Relaxed surfaces of CO2Ti4 (Cmmm)

Miller indices refer to the conventional cell with roughly a = 5.9 Å, b = 8.5 Å, c = 3.0 Å. A slab's termination, or an adsorbate's site, needn't be the most stable one. Unless it was free, the lattice is the bulk crystal's, which may come from another functional.

A (010) slab (4 C, 8 O and 16 Ti atoms), relaxed in r2SCAN with the first 14 atoms held:
28
Lattice="3.0222 0 0 0 5.9117 0 0 0 29.7388" pbc="T T F"
Ti 1.511 1.496 11.627
C 0 2.956 11.627
Ti 1.511 4.416 11.627
Ti 0 2.956 13.698
Ti 0 0 13.834
O 1.511 1.478 13.766
O 1.511 4.434 13.766
C 0 0 15.905
Ti 1.511 1.46 15.905
Ti 1.511 4.452 15.905
Ti 0 0 17.975
O 1.511 1.478 18.043
O 1.511 4.434 18.043
Ti 0 2.956 18.112
C 0 0 7.225
Ti 1.511 1.412 7.424
Ti 1.511 4.499 7.424
Ti 0 0 9.408
O 1.511 1.476 9.485
O 1.511 4.436 9.485
Ti 0 2.956 9.556
Ti 1.511 1.472 20.184
C 0 2.956 20.155
Ti 1.511 4.44 20.184
Ti 0 2.956 22.149
Ti 0 0 22.16
O 1.511 1.494 22.45
O 1.511 4.418 22.45

A (201) slab (5 C, 10 O and 20 Ti atoms), relaxed in r2SCAN:
35
Lattice="6.0138 0 0 -0.0706 6.0134 0 0 0 23.1784" pbc="T T F"
C 3 3.035 7.208
O 3.024 0.032 7.264
O -0.003 3.024 7.264
Ti 1.559 1.577 7.41
Ti 4.452 1.613 7.47
Ti 1.561 4.47 7.47
Ti 4.452 4.505 7.471
Ti 2.987 0.056 9.432
Ti 0.021 2.988 9.432
Ti 3.02 3.056 9.425
Ti 0.017 0.018 9.477
C 1.514 1.532 9.46
O 4.509 1.533 9.517
O 1.479 4.527 9.517
Ti 1.468 1.486 11.542
C 0 0 11.589
O 3.007 0 11.589
Ti 4.545 1.451 11.589
O -0.035 3.007 11.589
Ti 4.475 4.528 11.637
Ti 1.398 4.562 11.589
O 4.464 1.487 13.661
Ti 5.923 3.026 13.747
O 1.434 4.481 13.661
C 4.429 4.482 13.719
Ti 2.956 5.958 13.747
Ti 5.926 5.996 13.701
Ti 2.923 2.957 13.753
Ti 1.491 1.509 15.707
Ti 4.382 1.543 15.708
Ti 1.492 4.4 15.708
Ti 4.384 4.436 15.768
O 5.946 2.989 15.915
O 2.919 5.981 15.915
C 2.944 2.978 15.971

A (110) slab (3 C, 6 O and 12 Ti atoms), relaxed in r2SCAN with the first 7 atoms held:
21
Lattice="3.0222 0 0 0 5.1992 0 0 0 28.0595" pbc="T T F"
O 1.511 0.919 12.213
Ti 1.511 2.668 13.444
Ti 0 0.135 13.468
C 0 1.838 14.645
O 1.511 4.438 14.645
Ti 1.511 1.008 15.846
Ti 0 3.542 15.822
O 1.511 4.336 7.517
Ti 0 3.604 8.472
Ti 1.511 0.823 8.612
O 1.511 2.612 9.736
C 0 0.008 9.777
Ti 0 1.713 10.965
Ti 1.511 4.353 10.964
O 1.511 2.751 17.083
Ti 0 1.962 18.342
Ti 1.511 4.474 18.337
O 1.511 1.06 19.504
C 0 3.645 19.554
Ti 0 0.188 20.639
Ti 1.511 2.779 20.7
